Relaxed point defects in Ge2Si17 (Imma)

Each is one defect in a periodic cell, named by the atoms that it adds and removes. Nearby atoms may have rearranged, and its site needn't be the most stable one. Unless it was free, the lattice is the bulk crystal's, which may come from another functional.

One interstitial Ge atom (Ge37Si306, charge +1, atomic moments summing to 0.3 μB), loosely relaxed in r2SCAN:
343
Lattice="11.5953 0 0 0 11.5969 0 5.7976 5.7985 51.9341" pbc="T T T"
Ge 0.139 8.703 0.576
Ge 3.748 8.7 0.583
Ge 3.869 0.971 0.711
Ge 7.742 0.974 0.714
Ge 11.613 0.975 0.705
Ge 3.861 4.827 0.703
Ge 7.733 4.826 0.714
Ge 11.609 4.829 0.711
Ge 7.742 8.696 0.665
Ge 5.652 8.701 2.093
Ge 9.833 8.695 2.087
Ge 1.941 0.969 2.181
Ge 5.807 0.981 2.172
Ge 9.679 0.981 2.17
Ge 1.94 4.829 2.183
Ge 5.794 4.815 2.169
Ge 9.668 4.819 2.17
Ge 1.94 8.699 2.193
Si 1.937 2.899 3.598
Si 5.793 2.898 3.606
Si 9.675 2.902 3.605
Si 5.763 6.729 3.61
Si 9.704 6.728 3.62
Si 1.937 6.76 3.592
Ge 7.751 8.696 3.58
Si 1.936 10.637 3.593
Si 5.767 10.668 3.618
Si 9.707 10.666 3.613
Si 7.734 2.899 4.94
Si 3.864 2.902 4.959
Si 11.603 2.897 4.957
Si 7.721 6.654 5.037
Si 3.846 6.765 4.976
Si 11.623 6.76 4.981
Si 3.846 10.636 4.98
Si 11.622 10.63 4.978
Si 7.742 10.741 5.036
Si 3.862 0.978 6.328
Si 11.597 0.972 6.327
Si 3.864 4.827 6.327
Si 11.599 4.82 6.327
Si 3.855 8.699 6.326
Si 11.607 8.696 6.327
Si 7.722 1.055 6.393
Si 7.737 4.743 6.393
Si 7.731 8.698 6.366
Si 1.931 0.971 7.691
Si 5.773 0.981 7.713
Si 9.678 0.98 7.705
Si 1.933 4.829 7.691
Si 5.781 4.819 7.706
Si 9.685 4.819 7.712
Si 1.933 8.699 7.697
Si 5.776 8.697 7.697
Si 9.684 8.699 7.696
Si 1.93 6.763 9.046
Si 5.793 6.76 9.049
Si 1.93 10.635 9.047
Si 5.794 10.635 9.05
Si 9.66 10.636 9.049
Si 1.93 2.9 9.053
Si 5.781 2.901 9.078
Si 9.675 2.898 9.077
Si 9.661 6.762 9.05
Si 3.85 2.901 10.422
Si 7.728 2.901 10.411
Si 11.604 2.9 10.422
Si 3.859 6.765 10.404
Si 7.726 6.766 10.402
Si 11.594 6.767 10.404
Si 3.859 10.632 10.404
Si 7.726 10.632 10.403
Si 11.593 10.632 10.403
Si 3.857 4.837 11.766
Si 7.726 4.835 11.76
Si 11.593 4.838 11.764
Si 3.859 8.699 11.758
Si 7.727 8.698 11.757
Si 11.593 8.7 11.758
Si 3.858 12.561 11.765
Si 7.726 12.563 11.76
Si 11.595 12.56 11.765
Si 1.926 4.836 13.121
Si 5.793 4.834 13.115
Si 9.658 4.833 13.114
Si 1.928 8.698 13.116
Si 5.793 8.699 13.11
Si 9.66 8.699 13.112
Si 1.929 12.56 13.121
Si 5.793 12.563 13.114
Si 9.659 12.563 13.114
Si 1.928 2.9 14.469
Si 5.794 2.9 14.466
Si 9.658 2.899 14.467
Si 1.927 6.767 14.471
Si 5.794 6.767 14.466
Si 9.658 6.766 14.466
Si 1.928 10.629 14.471
Si 5.793 10.63 14.467
Si 9.658 10.631 14.467
Si 3.861 2.9 15.821
Si 7.725 2.9 15.821
Si 11.59 2.901 15.821
Si 3.862 6.767 15.821
Si 7.726 6.766 15.821
Si 11.589 6.768 15.822
Si 3.861 10.63 15.822
Si 7.725 10.631 15.821
Si 11.589 10.629 15.822
Si 3.861 4.833 17.174
Si 7.725 4.833 17.174
Si 11.59 4.834 17.174
Si 3.862 8.698 17.176
Si 7.724 8.698 17.174
Si 11.589 8.698 17.178
Si 3.86 12.564 17.174
Si 7.725 12.564 17.174
Si 11.59 12.563 17.173
Si 5.793 4.832 18.529
Si 9.657 4.832 18.528
Si 13.524 4.831 18.528
Si 5.793 8.697 18.53
Si 9.656 8.697 18.53
Si 13.524 8.697 18.528
Si 5.793 12.562 18.529
Si 9.658 12.562 18.528
Si 13.523 12.562 18.527
Si 5.792 2.899 19.883
Si 9.657 2.898 19.881
Si 13.522 2.898 19.882
Si 5.793 6.764 19.883
Si 9.657 6.764 19.883
Si 13.522 6.764 19.882
Si 5.792 10.63 19.884
Si 9.658 10.63 19.883
Si 13.522 10.63 19.882
Si 3.86 2.899 21.237
Si 7.726 2.898 21.237
Si 11.59 2.898 21.236
Si 3.86 6.764 21.237
Si 7.725 6.764 21.238
Si 11.59 6.763 21.238
Si 3.859 10.63 21.238
Si 7.725 10.63 21.237
Si 11.59 10.63 21.238
Si 3.862 4.832 22.591
Si 7.727 4.831 22.592
Si 11.592 4.83 22.592
Si 3.861 8.697 22.592
Si 7.727 8.697 22.592
Si 11.591 8.697 22.591
Si 3.862 12.563 22.591
Si 7.727 12.563 22.591
Si 11.591 12.563 22.592
Si 5.794 4.831 23.946
Si 9.659 4.832 23.946
Si 13.525 4.831 23.946
Si 5.794 8.698 23.946
Si 9.66 8.697 23.946
Si 13.524 8.698 23.946
Si 5.795 12.563 23.946
Si 9.659 12.563 23.946
Si 13.525 12.563 23.946
Si 5.795 2.899 25.3
Si 9.66 2.899 25.3
Si 13.525 2.899 25.3
Si 5.795 6.764 25.299
Si 9.66 6.765 25.3
Si 13.525 6.765 25.3
Si 5.795 10.631 25.3
Si 9.66 10.63 25.3
Si 13.525 10.63 25.3
Si 3.863 6.764 26.654
Si 7.728 6.764 26.653
Si 11.593 6.765 26.653
Si 3.863 10.63 26.653
Si 7.728 10.63 26.654
Si 11.593 10.63 26.654
Si 3.863 14.496 26.654
Si 7.728 14.495 26.654
Si 11.593 14.496 26.654
Si 3.865 4.832 28.007
Si 7.73 4.832 28.007
Si 11.595 4.832 28.007
Si 3.865 8.697 28.007
Si 7.73 8.697 28.007
Si 11.595 8.697 28.007
Si 3.865 12.563 28.007
Si 7.73 12.563 28.008
Si 11.595 12.563 28.008
Si 5.798 4.832 29.361
Si 9.663 4.831 29.361
Si 13.529 4.832 29.361
Si 5.798 8.697 29.361
Si 9.663 8.697 29.361
Si 13.529 8.697 29.361
Si 5.798 12.563 29.361
Si 9.663 12.563 29.362
Si 13.529 12.563 29.361
Si 5.801 6.765 30.715
Si 9.667 6.764 30.715
Si 13.531 6.765 30.715
Si 5.801 10.63 30.715
Si 9.667 10.63 30.715
Si 13.531 10.63 30.714
Si 5.801 14.496 30.714
Si 9.666 14.496 30.715
Si 13.531 14.496 30.715
Si 3.869 6.765 32.069
Si 7.734 6.765 32.068
Si 11.6 6.764 32.069
Si 3.869 10.63 32.068
Si 7.734 10.63 32.068
Si 11.6 10.63 32.069
Si 3.869 14.496 32.068
Si 7.734 14.496 32.069
Si 11.6 14.496 32.069
Si 3.871 4.832 33.422
Si 7.735 4.832 33.421
Si 11.601 4.832 33.422
Si 3.87 8.698 33.422
Si 7.736 8.697 33.422
Si 11.601 8.697 33.422
Si 3.87 12.563 33.422
Si 7.736 12.563 33.422
Si 11.601 12.563 33.422
Si 5.804 4.831 34.775
Si 9.668 4.832 34.775
Si 13.534 4.831 34.775
Si 5.804 8.697 34.774
Si 9.669 8.697 34.776
Si 13.534 8.697 34.775
Si 5.804 12.562 34.774
Si 9.669 12.563 34.775
Si 13.534 12.562 34.775
Si 5.806 6.764 36.127
Si 9.67 6.764 36.128
Si 13.536 6.764 36.128
Si 5.805 10.63 36.128
Si 9.669 10.63 36.128
Si 13.536 10.629 36.129
Si 5.806 14.495 36.127
Si 9.67 14.496 36.127
Si 13.535 14.495 36.128
Si 7.738 6.763 37.482
Si 11.603 6.764 37.481
Si 15.469 6.762 37.481
Si 7.738 10.629 37.482
Si 11.603 10.628 37.481
Si 15.469 10.629 37.482
Si 7.739 14.495 37.481
Si 11.602 14.494 37.48
Si 15.469 14.495 37.48
Si 7.739 4.83 38.835
Si 11.603 4.83 38.832
Si 15.47 4.829 38.833
Si 7.74 8.696 38.835
Si 11.604 8.696 38.834
Si 15.469 8.695 38.834
Si 7.739 12.562 38.834
Si 11.604 12.562 38.832
Si 15.47 12.562 38.833
Si 5.807 4.829 40.188
Si 9.672 4.828 40.187
Si 13.537 4.828 40.184
Si 5.807 8.695 40.188
Si 9.672 8.695 40.188
Si 13.537 8.694 40.187
Si 5.807 12.561 40.187
Si 9.672 12.562 40.187
Si 13.537 12.563 40.184
Si 5.809 6.762 41.54
Si 9.674 6.761 41.54
Si 13.539 6.759 41.537
Si 5.81 10.628 41.541
Si 9.675 10.629 41.541
Si 13.54 10.63 41.536
Si 5.81 14.493 41.542
Si 9.674 14.494 41.543
Si 13.54 14.494 41.539
Si 7.742 6.762 42.895
Si 11.608 6.761 42.891
Si 15.47 6.761 42.891
Si 7.742 10.63 42.895
Si 11.61 10.632 42.891
Si 15.47 10.631 42.89
Si 7.742 14.494 42.897
Si 11.609 14.495 42.894
Si 15.471 14.493 42.894
Si 7.741 8.696 44.246
Si 11.613 8.698 44.237
Si 15.465 8.696 44.238
Si 11.608 12.563 44.249
Si 15.47 12.561 44.248
Si 11.609 16.428 44.247
Si 15.47 16.427 44.248
Si 7.742 12.562 44.25
Si 7.742 16.427 44.251
Si 5.799 8.697 45.588
Si 9.683 8.696 45.587
Si 13.539 8.697 45.599
Si 5.807 12.562 45.602
Si 9.676 12.562 45.603
Si 13.539 12.561 45.606
Si 5.806 16.428 45.602
Si 9.677 16.43 45.602
Si 13.539 16.429 45.606
Si 5.798 6.772 46.948
Si 9.681 6.772 46.947
Si 5.8 10.623 46.947
Si 9.68 10.621 46.947
Si 13.537 6.767 46.96
Si 13.538 10.626 46.96
Si 5.805 14.495 46.958
Si 9.675 14.496 46.957
Si 13.537 14.495 46.963
Si 7.74 6.788 48.273
Si 11.605 6.768 48.309
Si 15.469 6.772 48.309
Si 7.74 10.606 48.275
Si 11.605 10.622 48.307
Si 15.47 10.625 48.308
Si 7.74 14.495 48.302
Si 11.604 14.494 48.312
Si 15.47 14.494 48.313
Ge 7.74 8.696 49.707
Ge 11.602 8.695 49.721
Ge 15.471 8.7 49.723
Ge 7.738 12.533 49.664
Ge 11.601 12.557 49.71
Ge 15.472 12.559 49.713
Ge 11.603 16.429 49.713
Ge 15.472 16.432 49.709
Ge 7.742 16.459 49.662
Ge 5.829 12.525 51.146
Ge 9.649 12.526 51.142
Ge 5.829 16.474 51.139
Ge 9.65 16.47 51.145
Ge 5.813 8.702 51.179
Ge 9.666 8.697 51.18
Ge 13.536 8.699 51.183
Ge 13.535 12.537 51.172
Ge 13.539 16.454 51.174

One interstitial Si atom (Ge36Si307, charge +2), relaxed in r2SCAN:
343
Lattice="11.5953 0 0 0 11.5969 0 5.7976 5.7985 51.9341" pbc="T T T"
Ge 3.867 0.966 0.721
Ge 7.732 0.966 0.72
Ge 11.597 0.966 0.721
Ge 3.867 4.831 0.721
Ge 7.732 4.831 0.721
Ge 11.596 4.832 0.72
Ge 3.867 8.697 0.721
Ge 7.732 8.697 0.72
Ge 11.597 8.698 0.721
Ge 1.934 0.963 2.182
Ge 5.8 0.964 2.181
Ge 9.664 0.963 2.181
Ge 1.934 4.83 2.181
Ge 5.799 4.829 2.181
Ge 9.664 4.829 2.181
Ge 1.935 8.695 2.181
Ge 5.8 8.695 2.181
Ge 9.664 8.694 2.181
Si 1.934 2.897 3.583
Si 5.8 2.896 3.584
Si 9.665 2.896 3.583
Si 1.935 6.762 3.584
Si 5.799 6.762 3.584
Si 9.665 6.762 3.584
Si 1.935 10.627 3.584
Si 5.8 10.628 3.584
Si 9.664 10.627 3.583
Si 3.867 2.897 4.933
Si 7.733 2.898 4.933
Si 11.597 2.898 4.932
Si 3.867 6.762 4.933
Si 7.732 6.763 4.933
Si 11.597 6.762 4.932
Si 3.867 10.629 4.933
Si 7.732 10.628 4.933
Si 11.597 10.629 4.932
Si 3.866 0.965 6.289
Si 7.731 0.965 6.288
Si 11.596 0.965 6.288
Si 3.865 4.83 6.289
Si 7.731 4.831 6.289
Si 11.596 4.83 6.289
Si 3.866 8.696 6.288
Si 7.733 8.696 6.288
Si 11.596 8.696 6.287
Si 1.933 0.964 7.642
Si 5.799 0.964 7.642
Si 9.664 0.964 7.642
Si 1.933 4.829 7.644
Si 5.798 4.83 7.643
Si 9.664 4.829 7.644
Si 1.933 8.696 7.642
Si 5.799 8.696 7.641
Si 9.665 8.696 7.643
Si 1.935 2.896 8.997
Si 5.799 2.896 8.996
Si 9.664 2.896 8.997
Si 1.934 6.763 8.995
Si 5.8 6.764 8.995
Si 9.664 6.763 8.996
Si 1.934 10.628 8.996
Si 5.8 10.627 8.995
Si 9.664 10.629 8.997
Si 3.867 6.764 10.347
Si 11.596 6.763 10.35
Si 3.867 10.625 10.348
Si 3.867 2.897 10.351
Si 7.731 2.896 10.351
Si 11.597 2.898 10.351
Si 7.732 6.762 10.35
Si 7.731 10.627 10.351
Si 11.597 10.627 10.35
Si 3.866 4.833 11.701
Si 7.731 4.829 11.704
Si 11.597 4.831 11.704
Si 3.867 8.694 11.704
Si 7.731 8.694 11.705
Si 11.597 8.695 11.705
Si 3.866 12.557 11.7
Si 7.731 12.56 11.704
Si 11.597 12.56 11.703
Si 1.936 4.832 13.056
Si 5.797 4.831 13.056
Si 9.664 4.83 13.057
Si 1.934 8.695 13.058
Si 5.799 8.695 13.06
Si 9.664 8.695 13.059
Si 1.935 12.559 13.055
Si 5.797 12.558 13.055
Si 9.665 12.56 13.057
Si 1.945 2.897 14.404
Si 5.79 2.895 14.404
Si 9.664 2.896 14.41
Si 1.937 6.763 14.413
Si 5.796 6.762 14.413
Si 9.664 6.762 14.413
Si 1.937 10.627 14.413
Si 5.796 10.627 14.413
Si 9.665 10.628 14.412
Si 3.867 2.895 15.773
Si 7.722 2.894 15.751
Si 11.607 2.893 15.75
Si 3.866 6.757 15.772
Si 7.732 6.757 15.766
Si 11.597 6.755 15.765
Si 3.866 10.63 15.772
Si 7.732 10.632 15.765
Si 11.597 10.63 15.765
Si 3.867 4.828 17.131
Si 7.713 4.82 17.112
Si 11.616 4.819 17.113
Si 3.868 8.693 17.12
Si 7.709 8.694 17.115
Si 11.622 8.692 17.115
Si 3.868 12.559 17.131
Si 7.714 12.566 17.115
Si 11.617 12.565 17.113
Si 9.664 4.753 18.43
Si 9.665 8.693 18.441
Si 9.666 12.632 18.432
Si 5.798 4.821 18.491
Si 13.531 4.817 18.491
Si 5.791 8.694 18.487
Si 13.54 8.689 18.487
Si 5.799 12.568 18.492
Si 13.532 12.564 18.491
Si 9.667 6.689 19.799
Si 5.779 6.762 19.838
Si 13.552 6.757 19.838
Si 5.775 10.626 19.838
Si 13.551 10.622 19.836
Si 9.663 10.696 19.802
Si 5.793 2.896 19.856
Si 9.664 2.894 19.87
Si 13.535 2.892 19.856
Si 3.866 2.893 21.219
Si 7.724 2.896 21.21
Si 11.604 2.891 21.211
Si 7.699 6.725 21.22
Si 11.633 6.722 21.22
Si 3.868 6.753 21.228
Si 9.659 8.688 21.241
Si 3.864 10.634 21.228
Si 7.695 10.664 21.219
Si 11.631 10.661 21.218
Si 3.868 4.821 22.581
Si 7.731 4.805 22.603
Si 11.6 4.803 22.601
Si 3.866 8.693 22.567
Si 7.649 8.696 22.64
Si 11.676 8.693 22.638
Si 3.865 12.564 22.583
Si 7.727 12.582 22.602
Si 11.595 12.579 22.603
Si 5.791 4.824 23.949
Si 13.54 4.825 23.948
Si 13.535 12.562 23.949
Si 9.665 4.818 23.95
Si 5.718 8.691 24.015
Si 9.664 8.694 23.999
Si 13.606 8.695 24.013
Si 5.787 12.561 23.95
Si 9.661 12.569 23.951
Si 5.797 2.894 25.311
Si 9.662 2.896 25.319
Si 13.527 2.896 25.311
Si 5.79 6.738 25.328
Si 9.663 6.735 25.324
Si 13.535 6.74 25.326
Si 5.788 10.646 25.328
Si 13.535 10.648 25.328
Si 9.661 10.652 25.324
Si 3.864 6.752 26.69
Si 7.726 6.759 26.676
Si 11.6 6.761 26.676
Si 3.864 10.634 26.691
Si 7.724 10.624 26.676
Si 11.599 10.624 26.676
Si 3.864 14.492 26.669
Si 7.727 14.49 26.669
Si 11.597 14.492 26.669
Si 3.863 4.819 28.036
Si 7.73 4.823 28.028
Si 11.593 4.824 28.028
Si 3.864 8.693 28.033
Si 7.728 8.692 28.029
Si 11.594 8.692 28.03
Si 3.865 12.568 28.037
Si 7.73 12.561 28.028
Si 11.593 12.562 28.027
Si 5.798 4.827 29.385
Si 9.661 4.826 29.384
Si 13.524 4.825 29.386
Si 5.797 8.693 29.386
Si 9.661 8.693 29.384
Si 13.526 8.693 29.386
Si 5.799 12.561 29.387
Si 9.662 12.559 29.384
Si 13.524 12.56 29.385
Si 5.797 6.759 30.74
Si 9.662 6.76 30.737
Si 13.526 6.759 30.739
Si 5.798 10.627 30.739
Si 9.662 10.627 30.738
Si 13.525 10.627 30.739
Si 5.8 14.493 30.742
Si 9.662 14.491 30.74
Si 13.523 14.491 30.742
Si 3.863 6.762 32.093
Si 7.73 6.762 32.093
Si 11.593 6.762 32.094
Si 3.864 10.627 32.092
Si 7.73 10.627 32.094
Si 11.593 10.627 32.095
Si 3.864 14.494 32.093
Si 7.731 14.493 32.096
Si 11.592 14.492 32.097
Si 3.864 4.829 33.448
Si 7.73 4.83 33.449
Si 11.593 4.83 33.449
Si 3.864 8.695 33.448
Si 7.729 8.695 33.448
Si 11.593 8.694 33.45
Si 3.864 12.56 33.447
Si 7.73 12.56 33.45
Si 11.594 12.56 33.45
Si 5.797 4.829 34.803
Si 9.662 4.83 34.804
Si 13.526 4.828 34.802
Si 5.797 8.695 34.803
Si 9.661 8.694 34.804
Si 13.527 8.694 34.803
Si 5.796 12.56 34.803
Si 9.661 12.56 34.805
Si 13.527 12.56 34.803
Si 5.797 6.762 36.158
Si 9.662 6.762 36.159
Si 13.527 6.761 36.157
Si 5.797 10.627 36.157
Si 9.662 10.627 36.159
Si 13.528 10.627 36.157
Si 5.796 14.493 36.157
Si 9.662 14.493 36.158
Si 13.528 14.493 36.158
Si 7.729 6.762 37.513
Si 11.595 6.761 37.512
Si 15.459 6.762 37.512
Si 7.729 10.627 37.512
Si 11.595 10.628 37.512
Si 15.46 10.627 37.512
Si 7.729 14.493 37.512
Si 11.595 14.493 37.512
Si 15.46 14.492 37.514
Si 7.73 4.829 38.867
Si 11.595 4.828 38.867
Si 15.46 4.829 38.867
Si 7.731 8.694 38.867
Si 11.595 8.694 38.866
Si 15.46 8.695 38.867
Si 7.73 12.56 38.866
Si 11.595 12.561 38.867
Si 15.46 12.559 38.868
Si 5.798 4.83 40.221
Si 9.663 4.83 40.221
Si 13.528 4.831 40.221
Si 5.798 8.696 40.221
Si 9.664 8.696 40.221
Si 13.527 8.696 40.221
Si 5.798 12.561 40.221
Si 9.663 12.561 40.221
Si 13.527 12.56 40.222
Si 5.797 6.763 41.576
Si 9.663 6.763 41.576
Si 13.528 6.764 41.576
Si 5.798 10.629 41.575
Si 9.662 10.629 41.576
Si 13.529 10.628 41.577
Si 5.798 14.494 41.575
Si 9.663 14.494 41.575
Si 13.527 14.495 41.575
Si 7.73 6.764 42.93
Si 11.595 6.764 42.93
Si 15.46 6.764 42.931
Si 7.729 10.63 42.931
Si 11.595 10.63 42.929
Si 15.461 10.63 42.931
Si 7.73 14.495 42.93
Si 11.595 14.495 42.93
Si 15.46 14.495 42.929
Si 7.731 8.697 44.284
Si 11.596 8.698 44.284
Si 15.461 8.697 44.284
Si 7.73 12.563 44.285
Si 11.596 12.563 44.284
Si 15.461 12.564 44.284
Si 7.73 16.428 44.284
Si 11.596 16.428 44.284
Si 15.461 16.428 44.284
Si 5.798 8.698 45.638
Si 9.663 8.697 45.638
Si 13.528 8.698 45.639
Si 5.798 12.563 45.639
Si 9.663 12.563 45.638
Si 13.528 12.563 45.639
Si 5.798 16.429 45.639
Si 9.663 16.429 45.638
Si 13.528 16.429 45.639
Si 5.797 6.765 46.994
Si 9.662 6.765 46.994
Si 13.527 6.765 46.994
Si 5.797 10.63 46.994
Si 9.662 10.631 46.993
Si 13.527 10.631 46.994
Si 5.797 14.496 46.994
Si 9.662 14.496 46.994
Si 13.527 14.496 46.994
Si 7.73 6.766 48.342
Si 11.595 6.766 48.342
Si 15.46 6.766 48.342
Si 7.73 10.632 48.342
Si 11.595 10.632 48.342
Si 15.46 10.632 48.342
Si 7.73 14.497 48.342
Si 11.595 14.497 48.342
Si 15.46 14.497 48.342
Ge 7.731 8.699 49.744
Ge 11.596 8.7 49.744
Ge 15.462 8.7 49.743
Ge 7.731 12.565 49.744
Ge 11.596 12.565 49.744
Ge 15.462 12.565 49.743
Ge 7.731 16.43 49.744
Ge 11.596 16.43 49.744
Ge 15.461 16.43 49.743
Ge 5.799 8.697 51.203
Ge 9.664 8.697 51.203
Ge 13.529 8.698 51.203
Ge 5.799 12.564 51.203
Ge 9.664 12.563 51.203
Ge 13.529 12.563 51.203
Ge 5.799 16.429 51.203
Ge 9.664 16.429 51.203
Ge 13.529 16.429 51.203
